Relaxed surfaces of AuHfTa (P4/nmm)

Miller indices refer to the conventional cell with roughly a = 3.4 Å, c = 10.0 Å. A slab's termination, or an adsorbate's site, needn't be the most stable one. Unless it was free, the lattice is the bulk crystal's, which may come from another functional.

A (001) slab (4 Au, 4 Hf and 4 Ta atoms), relaxed in r2SCAN:
12
Lattice="3.4641 0 0 0 3.4641 0 0 0 32.2316" pbc="T T F"
Au 2.598 2.598 7.516
Hf 0.866 0.866 8.969
Ta 2.598 2.598 10.675
Ta 0.866 0.866 12.111
Hf 2.598 2.598 13.869
Au 0.866 0.866 15.304
Au 2.598 2.598 16.928
Hf 0.866 0.866 18.363
Ta 2.598 2.598 20.12
Ta 0.866 0.866 21.557
Hf 2.598 2.598 23.263
Au 0.866 0.866 24.716
